Relaxed structures from a DFT study of the aqueous equilibrium [Hf(OH)6]²⁻ + C3H4O4 ⇌ [Hf(C3H2O4)(OH)4]²⁻ + 2 H2O; ligand, in any protonation state: malonate

They can include metastable forms and fragments. Learned potentials proposed many of the starting structures.

A dissolved species (3 C, 6 H, 1 Hf and 8 O atoms, charge -2, singlet), relaxed in B3LYP-D4 in a continuum of water:
18
pbc="F F F"
Hf 0.248 -0.479 -1.27
O 0.717 -0.865 0.846
C 0.357 -0.362 1.971
O 0.866 -0.691 3.056
C -0.778 0.66 1.963
C -0.694 1.757 0.903
O -0.422 1.407 -0.301
O -0.923 2.934 1.235
H -0.881 1.109 2.957
H -1.701 0.092 1.746
O 2.163 0.333 -1.331
O 0.912 -2.298 -1.972
O -0.343 0.333 -3.044
O -1.597 -1.331 -0.84
H -0.73 1.214 -3.128
H 1.843 -2.38 -2.223
H -1.814 -1.716 0.019
H 2.778 0.281 -0.588

A dissolved species (3 C, 8 H, 1 Hf and 9 O atoms, charge -2, singlet), relaxed in B3LYP-D4 in a continuum of water:
21
pbc="F F F"
Hf 0.214 0.569 -1.666
O -2.853 -1.579 3.055
C -2.037 -0.916 2.363
O -2.285 0.187 1.8
C -0.619 -1.519 2.217
C 0.269 -0.664 1.345
O 0.155 -0.816 0.079
O 1.035 0.181 1.87
H -0.723 -2.525 1.785
H -0.19 -1.619 3.225
O 1.879 -0.554 -2.181
O -1.285 1.464 -0.587
O -1.061 -0.45 -2.888
O 1.67 1.691 -0.183
O 0.594 2.126 -2.92
H 2.262 -1.227 -1.604
H -1.625 1.063 0.236
H -0.71 -1.091 -3.522
H 2.605 1.607 -0.429
H 1.565 1.184 0.681
H 1.138 2.887 -2.675

A dissolved species (3 C, 6 H, 1 Hf and 8 O atoms, charge -2, singlet), relaxed in B3LYP-D4 in a continuum of water:
18
pbc="F F F"
Hf 1.02 0.374 0.522
O -3.347 0.552 0.372
C -2.186 0.273 0.03
O -1.147 0.748 0.62
C -1.96 -0.643 -1.17
C -0.926 -1.749 -0.975
O -1.186 -2.9 -1.363
O 0.196 -1.427 -0.435
H -2.912 -1.075 -1.496
H -1.577 -0.001 -1.983
O 2.914 -0.433 0.441
O 1.154 1.163 -1.401
O 0.81 -0.454 2.419
O 1.388 2.268 1.246
H 3.433 -0.321 -0.367
H 1.401 2.084 -1.557
H 1.548 -0.862 2.891
H 1.376 2.402 2.204

A dissolved species (3 C, 8 H, 1 Hf and 9 O atoms, charge -2, singlet), relaxed in B3LYP-D4 in a continuum of water:
21
pbc="F F F"
Hf 0.254 0.509 -1.689
O -2.772 -1.604 3.067
C -1.963 -0.946 2.363
O -2.218 0.151 1.792
C -0.545 -1.548 2.213
C 0.342 -0.697 1.336
O 0.217 -0.846 0.071
O 1.121 0.14 1.855
H -0.652 -2.555 1.781
H -0.112 -1.648 3.219
O 1.93 -0.606 -2.177
O -1.296 1.373 -0.652
O -0.997 -0.519 -2.931
O 1.709 1.65 -0.215
O 0.632 2.075 -2.93
H 2.295 -1.3 -1.614
H -1.613 0.987 0.189
H -0.625 -1.138 -3.574
H 1.6 1.165 0.66
H 1.444 2.567 -0.045
H 1.25 2.789 -2.721

A dissolved species (3 C, 8 H, 1 Hf and 9 O atoms, charge -2, singlet), relaxed in B3LYP-D4 in a continuum of water:
21
pbc="F F F"
Hf 0.784 0.048 0.673
O 0.619 -0.72 -1.449
C -0.26 -0.681 -2.379
O -0.101 -1.224 -3.49
C -1.545 0.092 -2.108
C -2.19 -0.209 -0.76
O -1.428 -0.253 0.268
O -3.423 -0.38 -0.702
H -1.275 1.162 -2.095
H -2.265 -0.07 -2.918
O 1.925 0.577 2.349
O 0.316 2 0.072
O 0.637 -1.962 1.255
O 2.721 0.047 -0.099
O -0.646 0.552 2.558
H -0.313 0.227 3.41
H 2.87 0.572 2.15
H 1.061 2.61 -0.015
H 2.731 -0.226 -1.027
H 1.28 -2.274 1.906
H -1.497 0.112 2.401

A dissolved species (3 C, 8 H, 1 Hf and 9 O atoms, charge -2, singlet), relaxed in B3LYP-D4 in a continuum of water:
21
pbc="F F F"
Hf -0.904 1.535 -0.691
O -0.792 -0.611 0.049
C -0.031 -1.53 0.462
O -0.449 -2.678 0.778
C 1.46 -1.226 0.572
C 2.363 -2.285 1.179
O 3.553 -2.075 1.372
O 1.815 -3.446 1.482
H 1.595 -0.288 1.131
H 1.839 -1.011 -0.441
O -2.349 1.681 0.814
O -2.388 0.857 -2.026
O -1.059 3.484 -1.341
O 0.539 0.955 -2.063
O 0.582 2.125 0.67
H 0.815 -3.371 1.251
H -2.732 0.905 1.242
H -3.311 0.888 -1.739
H -1.691 3.681 -2.045
H 0.811 0.044 -2.229
H 0.334 2.366 1.572

A dissolved species (3 C, 6 H, 1 Hf and 8 O atoms, charge -2, singlet), relaxed in B3LYP-D4 in a continuum of water:
18
pbc="F F F"
Hf 0.404 -0.417 -1.27
O 0.777 -0.824 0.862
C 0.342 -0.355 1.975
O 0.79 -0.705 3.08
C -0.807 0.651 1.925
C -0.688 1.765 0.886
O -0.36 1.436 -0.31
O -0.943 2.934 1.225
H -0.965 1.083 2.919
H -1.709 0.073 1.656
O 2.31 0.412 -1.227
O 1.185 -2.181 -1.994
O -0.123 0.416 -3.055
O -1.447 -1.303 -0.928
H -0.552 1.278 -3.136
H 0.597 -2.944 -2.079
H -1.683 -1.715 -0.087
H 2.873 0.395 -0.442

A dissolved species (3 C, 8 H, 1 Hf and 9 O atoms, charge -2, singlet), relaxed in B3LYP-D4 in a continuum of water:
21
pbc="F F F"
Hf 0.097 0.487 -1.596
O -1.349 0.169 0.014
C -1.768 -0.449 1.057
O -2.963 -0.472 1.4
C -0.717 -1.15 1.918
C 0.009 -0.122 2.806
O -0.474 0.124 3.935
O 1.051 0.438 2.335
H 0.006 -1.651 1.262
H -1.216 -1.886 2.559
O 0.049 -1.555 -1.888
O -1.467 1.022 -2.801
O 1.54 0.709 -3.034
O 1.76 -0.077 -0.074
O 0.412 2.331 -0.726
H 0.162 -2.215 -1.192
H -1.336 1.177 -3.746
H 1.959 1.566 -3.193
H 2.028 -1.007 -0.112
H 1.495 0.103 0.897
H 0.722 2.458 0.18

A dissolved species (3 C, 6 H, 1 Hf and 8 O atoms, charge -2, singlet), relaxed in B3LYP-D4 in a continuum of water:
18
pbc="F F F"
Hf -0.336 0.836 0.901
O 0 0.899 -1.274
C 0.343 0.043 -2.171
O 0.304 0.284 -3.388
C 0.856 -1.313 -1.692
C 0.001 -2.011 -0.635
O -0.414 -1.308 0.356
O -0.234 -3.226 -0.753
H 1.837 -1.125 -1.219
H 1.01 -1.979 -2.547
O 1.683 0.542 1.29
O -2.363 0.969 0.468
O 0.002 2.858 0.993
O -0.857 0.385 2.845
H 2.067 -0.319 1.501
H -0.149 0.183 3.471
H -0.69 3.482 0.736
H -3.058 0.801 1.118

A dissolved species (3 C, 6 H, 1 Hf and 8 O atoms, charge -2, singlet), relaxed in B3LYP-D4 in a continuum of water:
18
pbc="F F F"
Hf 0.098 0.967 0.71
O -1.363 0.007 -0.627
C -1.371 -1.035 -1.38
O -2.296 -1.296 -2.166
C -0.199 -2.006 -1.257
C 1.193 -1.378 -1.25
O 1.379 -0.347 -0.504
O 2.094 -1.894 -1.931
H -0.261 -2.768 -2.042
H -0.315 -2.509 -0.28
O 0.007 -0.608 2.068
O 0.171 2.476 -0.719
O 1.769 1.79 1.589
O -1.424 1.87 1.765
H -0.555 -0.587 2.853
H 0.721 3.265 -0.622
H 2.146 1.358 2.367
H -1.793 2.696 1.426

A dissolved species with 12 outer waters (3 C, 30 H, 1 Hf and 20 O atoms, charge -2, singlet), relaxed in B3LYP-D4 in a continuum of water:
54
pbc="F F F"
Hf 0.369 0.479 -0.094
O 0.98 0.24 1.98
C 0.583 0.673 3.117
O 1.013 0.219 4.195
C -0.491 1.757 3.152
C -0.463 2.761 2.009
O -0.389 2.303 0.813
O -0.541 3.979 2.255
H -0.465 2.272 4.118
H -1.455 1.222 3.078
O 2.205 1.451 -0.425
O 1.262 -1.352 -0.538
O -0.286 1.171 -1.926
O -1.386 -0.519 0.345
H 0.055 2.059 -2.146
H 2.163 -1.3 -0.891
H -1.463 -1.197 1.052
H 2.877 1.557 0.261
O -3.578 1.072 0.49
H -4.254 0.594 -0.011
H -2.775 0.488 0.442
O 1.083 -3.143 1.493
H 1.589 -2.817 2.275
H 1.209 -2.462 0.781
O -2.622 0.71 -3.196
H -2.396 0.634 -4.135
H -1.762 0.929 -2.744
O 0.059 5.39 -0.053
H -0.168 4.907 0.781
H 0.624 6.124 0.229
O -2.603 -1.708 -1.782
H -2.194 -1.296 -0.976
H -2.706 -0.94 -2.387
O 0.737 -0.534 -3.859
H 0.478 -1.41 -3.508
H 0.337 0.095 -3.211
O -1.448 -2.53 2.288
H -2.043 -3.242 2.011
H -0.542 -2.832 2.018
O 2.381 -2.131 3.73
H 2.244 -2.684 4.514
H 1.908 -1.282 3.929
O 3.254 0.253 -2.704
H 2.916 0.699 -1.889
H 2.443 -0.079 -3.144
O 1.35 3.645 -1.869
H 1.757 2.938 -1.311
H 0.911 4.246 -1.227
O -0.129 -2.854 -2.304
H -1.049 -2.508 -2.205
H 0.39 -2.32 -1.645
O -0.12 -4.959 -0.397
H 0.309 -4.481 0.338
H -0.159 -4.289 -1.116

A dissolved species with 12 outer waters (3 C, 30 H, 1 Hf and 20 O atoms, charge -2, singlet), relaxed in B3LYP-D4 in a continuum of water:
54
pbc="F F F"
Hf 0.584 -0.403 -0.77
O 1.348 -0.629 1.293
C 0.966 -0.196 2.444
O 1.658 -0.314 3.468
C -0.405 0.462 2.524
C -0.633 1.55 1.486
O -0.384 1.267 0.265
O -1.067 2.661 1.851
H -0.584 0.849 3.531
H -1.144 -0.33 2.317
O 2.222 0.737 -1.266
O 1.524 -2.134 -1.367
O -0.404 0.187 -2.499
O -1.037 -1.639 -0.224
H 0.142 0.728 -3.104
H 2.397 -2.085 -1.781
H -1.171 -2.4 -0.812
H 3.155 0.471 -1.126
O -2.684 1.598 -2.06
H -3.237 1.451 -2.841
H -1.841 1.105 -2.251
O -0.432 3.487 4.486
H 0.138 2.768 4.839
H -0.68 3.189 3.585
O -3.421 -0.352 -0.168
H -2.544 -0.819 -0.127
H -3.241 0.414 -0.757
O -0.434 -3.771 -2.391
H -0.916 -3.137 -2.964
H 0.343 -3.25 -2.07
O 4.846 -0.226 -0.797
H 4.575 -0.784 -0.026
H 5.434 0.448 -0.424
O -4.233 -1.934 -2.369
H -3.412 -1.863 -2.904
H -4.032 -1.403 -1.566
O 3.857 -1.788 1.229
H 2.954 -1.398 1.312
H 4.266 -1.652 2.097
O -1.474 4.561 -0.111
H -1.321 3.875 0.583
H -1.468 5.401 0.37
O -1.794 -1.718 -3.754
H -1.267 -0.972 -3.346
H -1.749 -1.584 -4.712
O 1.707 1.806 -3.679
H 2.206 1.311 -4.345
H 2.01 1.437 -2.803
O 1.187 1.425 5.552
H 2.061 1.75 5.814
H 1.365 0.776 4.828
O -1.016 -3.023 2.113
H -1.897 -3.424 2.154
H -1.025 -2.488 1.275
